Relaxed structures from a DFT study of an ordered monolayer of the silanetriol C12H25F3O3Si (O-H* + R-Si(OH)3 → O-Si(OH)2R* + H2O, R = 12,12,12-trifluorododecyl) on α-cristobalite SiO2(101) with 4.9 single silanols per nm²

They can include metastable forms, forms that only their symmetry keeps from distorting, and reference structures, such as a clean host or a free molecule. Many lattices were held, and may come from another functional. Learned potentials proposed many of the starting structures, and made any amorphous part.

A slab (24 C, 6 F, 50 H, 20 O and 10 Si atoms), relaxed in rev-vdW-DF2 with the first 10 atoms held:
110
Lattice="3.7273 -3.173 0 5.4021 6.3459 0 0 0 48" pbc="T T F"
H 7.08 2.814 1
H 1.73 0.184 1.474
O 5.86 1.102 2.332
Si 6.589 2.542 2.355
Si 2.254 0.294 2.843
O 5.539 3.691 2.774
O 3.727 -0.357 2.898
Si 5.232 0.017 3.345
O 2.383 1.84 3.29
O 7.806 2.577 3.414
O 1.29 -0.493 3.897
Si 5.381 4.894 3.859
O 5.238 0.598 4.866
O 5.205 4.309 5.364
Si 4.818 0.553 6.433
O 3.798 1.784 6.721
O 4.099 -0.842 6.833
O 7.425 3.866 6.795
Si 5.951 4.547 6.79
O 0.727 -0.229 7.184
O 6.138 0.745 7.37
Si 3.456 -2.155 7.512
Si 3.639 2.959 7.841
O 5.015 3.842 7.924
O 3.275 -1.98 9.132
O 3.425 2.306 9.296
H 5.53 4.661 9.613
O 7.136 2.356 9.889
H 6.255 1.977 10.1
O 6.258 4.906 10.228
Si 7.57 3.894 10.297
H 4.264 0.033 10.383
H 1.558 0.244 10.54
O 5.167 0.252 10.686
Si 2.661 2.313 10.76
O 2.222 0.762 11.053
H 4.223 3.85 11.773
C 2.862 -2.317 12.018
H 3.675 -3.056 12.123
C 3.792 2.89 12.108
H 3.305 -1.321 12.192
H 4.632 2.177 12.175
H 6.593 2.843 12.752
C 7.163 3.742 13.054
H 6.431 4.571 13.059
H 5.928 0.47 13.396
C 3.136 3.059 13.491
H 2.129 1.133 13.616
H 3.805 3.66 14.136
C 2.833 1.744 14.212
H 3.766 1.148 14.283
H 8.401 2.666 14.458
C 7.672 3.5 14.477
H 2.822 -1.959 14.844
H 5.873 2.403 14.932
C 6.521 3.154 15.424
H 5.04 -0.643 15.531
C 2.268 1.973 15.612
H 5.885 4.05 15.57
H 1.346 0.028 15.846
H 2.956 2.63 16.181
C 2.034 0.69 16.406
H 2.99 0.135 16.495
H 7.592 1.723 16.637
C 6.938 2.605 16.787
H 5.116 1.477 17.071
H 7.547 3.353 17.33
C 5.735 2.2 17.639
H 4.233 -1.685 17.71
C 1.469 0.948 17.802
H 5.091 3.086 17.806
H 5.993 5.335 18.064
H 2.149 1.629 18.352
C 1.258 -0.324 18.621
H 2.224 -0.856 18.727
H 6.746 0.699 18.822
C 6.108 1.59 18.989
H 4.286 0.452 19.277
H 6.729 2.309 19.558
C 4.896 1.192 19.832
H 3.432 -2.704 19.898
C 0.67 -0.064 20.006
H 4.247 2.078 19.977
H 5.2 4.318 20.249
H 1.335 0.62 20.568
C 5.855 5.006 20.819
H 6.822 4.48 20.942
H 5.909 -0.278 21.05
C 5.28 0.622 21.196
H 3.476 -0.52 21.563
H 5.912 1.355 21.732
C 4.078 0.257 22.069
H 8.02 2.643 22.073
H 3.423 1.141 22.183
C 5.248 5.276 22.194
H 4.28 3.342 22.463
H 0.509 -0.407 22.772
C 5.013 3.986 22.978
H 5.949 3.417 23.082
H 5.18 -1.108 23.364
C 4.512 -0.237 23.45
F 2.624 -1.668 23.735
H 5.06 0.545 23.999
C 3.362 -0.662 24.323
F 7.048 1.766 24.377
C 4.495 4.211 24.376
F 2.481 0.365 24.556
F 4.21 3.025 24.997
F 5.369 4.888 25.163
F 3.768 -1.123 25.53

A slab (24 C, 6 F, 50 H, 20 O and 10 Si atoms), relaxed in rev-vdW-DF2 with the first 10 atoms held:
110
Lattice="3.7273 -3.173 0 5.4021 6.3459 0 0 0 48" pbc="T T F"
H 7.08 2.814 1
H 1.73 0.184 1.474
O 5.86 1.102 2.332
Si 6.589 2.542 2.355
Si 2.254 0.294 2.843
O 5.539 3.691 2.774
O 3.727 -0.357 2.898
Si 5.232 0.017 3.345
O 2.383 1.84 3.29
O 7.806 2.577 3.414
O 1.291 -0.497 3.898
Si 5.379 4.892 3.866
O 5.258 0.611 4.86
O 5.173 4.323 5.374
Si 4.765 0.495 6.399
O 4.038 -0.917 6.693
O 3.729 1.713 6.689
Si 5.859 4.527 6.838
O 7.338 3.868 6.86
O 0.606 -0.263 7.291
O 6.036 0.643 7.412
Si 3.381 -2.134 7.534
Si 3.565 2.865 7.827
O 4.916 3.765 7.927
O 3.265 -1.774 9.132
O 3.33 2.138 9.265
O 7.19 2.549 9.709
H 5.5 4.935 9.692
H 4.633 0.651 9.888
H 6.434 2.002 10.048
Si 7.56 4.043 10.283
O 6.285 5.107 10.257
O 5.397 0.659 10.501
H 1.451 0.488 10.667
Si 2.637 2.501 10.738
O 1.851 1.179 11.245
H 4.495 3.844 11.55
C 3.899 3.022 11.99
H 4.593 2.172 12.112
H 8.969 3.265 12.12
C 8.091 3.927 12.063
H 3.646 -0.496 12.408
H 7.254 3.345 12.508
C 2.916 -1.158 12.905
H 1.982 -0.575 12.97
H 6.434 1.158 13.266
C 3.383 3.462 13.37
H 2.784 2.654 13.831
H 5.174 4.596 13.786
H 4.375 -2.016 14.25
C 3.415 -1.465 14.317
C 4.548 3.833 14.29
H 5.198 2.944 14.419
H 4.271 0.501 14.604
H 2.703 -2.142 14.829
C 3.609 -0.198 15.152
H 2.637 0.324 15.254
H 7.205 2.068 15.535
C 4.136 4.358 15.663
H 5.957 5.482 15.966
H 3.532 3.595 16.191
H 5.167 -0.97 16.437
C 4.191 -0.455 16.541
C 5.34 4.748 16.521
H 5.985 3.859 16.67
H 5.013 1.531 16.8
H 3.534 -1.154 17.094
C 4.379 0.82 17.365
H 3.398 1.32 17.491
H 8.05 3.048 17.733
C 4.97 5.334 17.882
H 1.4 0.109 18.136
H 4.361 4.602 18.449
H 5.979 0.076 18.614
C 0.787 -0.612 18.712
C 4.996 0.571 18.74
H 6.832 4.844 18.869
H 5.826 2.553 19.03
H 4.362 -0.144 19.3
C 5.173 1.842 19.572
H 4.193 2.346 19.68
H 3.515 -2.288 19.912
C 0.432 -0.004 20.067
H 2.256 1.132 20.317
H 5.225 5.622 20.648
C 1.656 0.398 20.89
H 6.737 1.076 20.855
H 2.306 -0.487 21.035
C 5.751 1.571 20.961
H 6.637 3.511 21.346
H 5.101 0.846 21.487
C 5.908 2.828 21.819
H 4.946 3.372 21.854
H 4.364 -1.313 22.113
C 1.287 0.979 22.253
H 3.063 2.206 22.576
H 0.698 0.244 22.824
C 2.521 1.376 23.062
H 3.216 0.526 23.156
H 7.291 1.907 23.23
C 6.354 2.485 23.241
F 2.187 -1.844 23.593
H 5.6 1.874 23.759
C 6.603 3.689 24.111
F 5.486 4.483 24.227
F 5.037 -0.303 24.486
C 2.204 1.818 24.468
F 3.323 2.254 25.122
F 1.652 0.828 25.217
F 6.984 3.351 25.365

A slab (24 C, 6 F, 50 H, 20 O and 10 Si atoms), relaxed in rev-vdW-DF2 with the first 10 atoms held:
110
Lattice="3.7273 -3.173 0 5.4021 6.3459 0 0 0 48" pbc="T T F"
H 7.08 2.814 1
H 1.73 0.184 1.474
O 5.86 1.102 2.332
Si 6.589 2.542 2.355
Si 2.254 0.294 2.843
O 5.539 3.691 2.774
O 3.727 -0.357 2.898
Si 5.232 0.017 3.345
O 2.383 1.84 3.29
O 7.806 2.577 3.414
O 1.288 -0.491 3.898
Si 5.382 4.893 3.852
O 5.23 0.592 4.884
O 5.198 4.249 5.323
Si 4.766 0.3 6.421
O 4.088 -1.166 6.526
O 7.389 3.633 6.767
Si 5.922 4.333 6.774
O 3.66 1.392 6.909
O 0.697 -0.472 7.275
Si 3.439 -2.351 7.419
O 6.032 0.402 7.449
O 4.96 3.533 7.782
Si 3.592 2.687 7.896
O 3.27 -1.968 9.007
O 3.44 2.306 9.484
H 2.186 -0.32 9.796
H 5.586 -0.233 10.132
H 7.662 1.907 10.098
H 5.848 3.481 10.077
O 4.93 5.104 10.132
O 6 2.512 10.243
Si 3.775 -2.851 10.356
O 1.683 0.26 10.407
O 4.77 0.158 10.527
Si 4.557 1.773 10.626
H 2.114 -1.672 11.733
C 3.057 -2.199 11.952
H 3.735 -1.439 12.375
C 4.135 2.256 12.366
H 4.15 3.358 12.438
H 7.536 2.263 12.475
H 2.6 0.72 12.643
H 5.06 1.933 12.889
H 2.062 2.358 12.996
C 8.192 3.01 12.955
C 2.92 1.669 13.104
H 5.408 5.652 13.186
H 6.585 3.974 14.041
C 7.527 3.437 14.266
C 3.215 1.424 14.584
H 6.573 1.527 14.594
H 4.029 0.673 14.658
H 2.771 -2.192 14.809
H 1.544 0.076 14.822
H 3.609 2.347 15.052
C 7.225 2.228 15.154
H 4.44 4.847 15.338
H 4.957 -1.45 15.384
C 2.001 0.927 15.363
H 5.625 3.107 16.323
C 6.566 2.549 16.496
H 5.582 0.638 16.74
H 3.082 -0.315 16.76
C 2.325 0.494 16.791
H 6.012 5.541 16.99
H 7.223 3.223 17.08
H 2.797 1.334 17.337
C 6.265 1.293 17.316
H 3.474 3.887 17.447
H 4.085 -2.345 17.621
C 1.1 0.008 17.561
H 4.716 2.149 18.563
C 5.653 1.573 18.689
H 2.162 -1.31 18.904
H 4.655 -0.335 18.92
C 1.421 -0.487 18.968
H 5.106 4.557 19.167
H 6.336 2.222 19.271
H 1.914 0.323 19.54
C 5.359 0.303 19.49
H 2.565 2.886 19.592
C 5.597 5.369 19.736
H 8.583 3.017 19.803
H 3.854 1.171 20.78
C 4.784 0.579 20.878
H 3.758 -1.311 21.13
H 6.693 4.073 21.073
C 5.941 4.882 21.14
H 5.49 1.212 21.449
H 4.282 3.518 21.423
C 4.49 -0.692 21.678
H 1.028 -0.644 21.7
H 1.687 1.884 21.769
C 4.734 4.386 21.936
H 7.693 2.004 21.966
H 3 0.193 22.994
C 3.948 -0.358 23.069
H 5.849 3.158 23.344
F 8.176 3.93 23.313
C 5.139 3.996 23.358
H 4.649 0.278 23.628
F 3.282 2.535 23.651
C 3.666 -1.558 23.925
H 5.638 4.832 23.873
F 1.053 0.857 24.187
C 3.995 3.566 24.226
F 6.806 1.395 24.447
F 3.125 -1.225 25.126
F 4.399 3.13 25.447

A slab (12 C, 3 F, 27 H, 18 O and 9 Si atoms), relaxed in rev-vdW-DF2 with the first 10 atoms held:
69
Lattice="3.7273 -3.173 0 5.4021 6.3459 0 0 0 48" pbc="T T F"
H 7.08 2.814 1
H 1.73 0.184 1.474
O 5.86 1.102 2.332
Si 6.589 2.542 2.355
Si 2.254 0.294 2.843
O 5.539 3.691 2.774
O 3.727 -0.357 2.898
Si 5.232 0.017 3.345
O 2.383 1.84 3.29
O 7.806 2.577 3.414
O 1.285 -0.494 3.898
Si 5.379 4.886 3.864
O 5.234 0.671 4.842
O 5.204 4.247 5.35
Si 4.812 0.41 6.39
O 4.154 -1.072 6.484
O 7.435 3.699 6.755
Si 5.952 4.369 6.794
O 3.732 1.509 6.909
O 0.748 -0.41 7.211
O 6.126 0.562 7.339
Si 3.505 -2.276 7.354
Si 3.611 2.804 7.903
O 5.021 3.623 7.897
O 3.447 -1.954 8.932
H 1.398 -0.108 9.397
O 3.297 2.356 9.441
H 2.431 2.655 9.845
H 4.238 0.935 10.136
Si 3.262 -1.077 10.325
O 1.82 -0.297 10.255
O 4.528 0.009 10.347
H 8.183 2.33 10.796
H 6.774 3.148 11.496
C 7.838 2.899 11.68
C 3.264 -2.159 11.822
H 3.674 3.332 11.926
H 4.305 -2.409 12.076
H 2.871 -1.547 12.657
H 6.045 0.997 12.691
C 3.384 3.901 12.83
C 7.949 2.002 12.915
H 5.286 4.909 13.066
H 2.811 1.177 13.153
H 7.65 2.58 13.813
H 5.281 -1.033 13.947
C 2.601 1.793 14.051
C 3.527 3.01 14.063
H 4.579 2.67 14.153
H 1.899 -0.887 14.475
H 3.319 3.606 14.972
H 0.717 0.135 15.3
C 2.732 0.935 15.31
C 1.758 -0.241 15.364
H 3.768 0.554 15.389
H 6.529 3.416 15.81
H 2.578 1.574 16.199
C 1.92 -1.085 16.628
H 5.322 4.42 16.623
H 2.966 -1.447 16.693
C 6.368 4.068 16.687
F 5.739 1.2 17.052
H 1.767 -0.443 17.517
H 7.579 2.842 18.027
C 6.557 3.252 17.969
C 5.607 2.089 18.09
F 4.297 2.49 18.098
H 6.404 3.882 18.861
F 5.809 1.379 19.241

A slab (12 C, 3 F, 27 H, 18 O and 9 Si atoms), relaxed in rev-vdW-DF2 with the first 10 atoms held:
69
Lattice="3.7273 -3.173 0 5.4021 6.3459 0 0 0 48" pbc="T T F"
H 7.08 2.814 1
H 1.73 0.184 1.474
O 5.86 1.102 2.332
Si 6.589 2.542 2.355
Si 2.254 0.294 2.843
O 5.539 3.691 2.774
O 3.727 -0.357 2.898
Si 5.232 0.017 3.345
O 2.383 1.84 3.29
O 7.806 2.577 3.414
O 1.288 -0.502 3.899
Si 5.373 4.887 3.862
O 5.292 0.638 4.861
O 5.135 4.268 5.346
O 4.31 -1.288 6.351
Si 4.93 0.214 6.392
O 7.427 3.725 6.561
Si 5.921 4.3 6.77
O 3.808 1.219 7.005
Si 3.458 -2.32 7.27
O 6.232 0.298 7.371
O 6.006 5.821 7.362
O 5.122 3.386 7.842
Si 3.727 2.552 7.941
O 3.176 -1.742 8.76
H 1.539 -0.224 9.361
O 3.435 2.215 9.509
H 3.747 1.357 9.901
O 1.403 0.278 10.189
Si 3.905 -1.789 10.262
H 5.536 -0.296 10.279
O 4.57 -0.28 10.498
H 4.463 5.127 10.889
H 7.051 4.301 11.124
C 8.045 4.042 11.526
C 8.114 2.532 11.832
H 5.987 2.173 12.031
H 3.476 3.118 12.048
H 5.317 5.485 12.387
H 2.755 -1.71 12.45
C 6.911 2.01 12.62
C 3.312 3.7 12.976
H 4.918 0.139 13.124
H 2.297 1.07 13.106
H 6.789 2.606 13.546
H 4.225 3.55 13.585
C 5.83 -0.034 13.725
C 2.226 1.648 14.051
H 3.838 -1.89 14.343
H 1.314 -0.966 14.351
H 3.174 1.463 14.589
H 5.688 0.534 14.663
C 1.06 1.121 14.89
C 1.176 -0.358 15.267
H 8.181 2.431 15.393
H 5.655 3.376 15.599
H 4.704 -1.452 15.817
H 2.085 -0.511 15.88
C 5.352 5.481 16.029
H 3.319 3.582 16.471
C 5.457 4.021 16.475
F 4.549 1.225 16.763
H 8.914 2.947 16.918
C 4.172 3.558 17.168
H 6.317 3.903 17.158
C 4.245 2.164 17.727
H 3.918 4.221 18.012
F 3.063 1.768 18.288
F 5.207 2.036 18.695

A slab (12 C, 3 F, 27 H, 18 O and 9 Si atoms), relaxed in rev-vdW-DF2 with the first 10 atoms held:
69
Lattice="3.7273 -3.173 0 5.4021 6.3459 0 0 0 48" pbc="T T F"
H 7.08 2.814 1
H 1.73 0.184 1.474
O 5.86 1.102 2.332
Si 6.589 2.542 2.355
Si 2.254 0.294 2.843
O 5.539 3.691 2.774
O 3.727 -0.357 2.898
Si 5.232 0.017 3.345
O 2.383 1.84 3.29
O 7.806 2.577 3.414
O 1.285 -0.493 3.896
Si 5.38 4.886 3.866
O 5.23 0.665 4.844
O 5.212 4.251 5.354
Si 4.745 0.481 6.383
O 4.031 -0.965 6.54
O 3.696 1.649 6.815
Si 5.916 4.45 6.814
O 7.382 3.753 6.874
O 0.728 -0.318 7.148
Si 3.474 -2.217 7.413
O 6.029 0.635 7.378
Si 3.559 2.891 7.869
O 4.928 3.768 7.913
O 3.436 -1.894 9.018
O 3.199 2.428 9.376
H 4.188 -2.287 9.551
H 2.314 -0.636 9.828
H 5.216 0.31 9.786
O 1.986 0.218 10.21
O 4.673 0.511 10.57
Si 3.228 1.274 10.572
H 3.788 3.999 11.814
H 5.778 2.474 11.949
C 2.957 2.025 12.236
H 5.62 -0.871 12.301
C 3.845 3.227 12.604
H 6.173 4.839 12.67
C 5.306 2.863 12.869
H 3.114 1.212 12.97
H 8.087 3.23 12.97
C 6.124 4.029 13.424
H 3.434 3.7 13.513
H 5.334 2.023 13.594
H 3.054 -0.761 13.694
C 7.54 3.637 13.842
H 1.159 0.753 14.156
H 5.6 4.458 14.298
C 2.931 -1.556 14.455
H 7.485 2.81 14.578
H 5.18 0.007 14.87
C 4.302 -1.973 14.979
H 3.334 1.562 15.196
H 2.346 -1.111 15.279
C 5.093 -0.822 15.602
H 0.445 0.406 15.734
C 2.763 1.94 16.063
H 5.536 2.393 16.142
H 3.59 3.949 16.064
H 4.525 -0.419 16.46
C 3.552 3.069 16.73
H 2.677 1.09 16.766
C 4.978 2.631 17.063
F 5.858 4.854 17.135
H 4.97 1.723 17.687
H 3.043 3.39 17.655
C 5.781 3.661 17.812
F 7.071 3.247 18.014
F 5.256 3.942 19.041
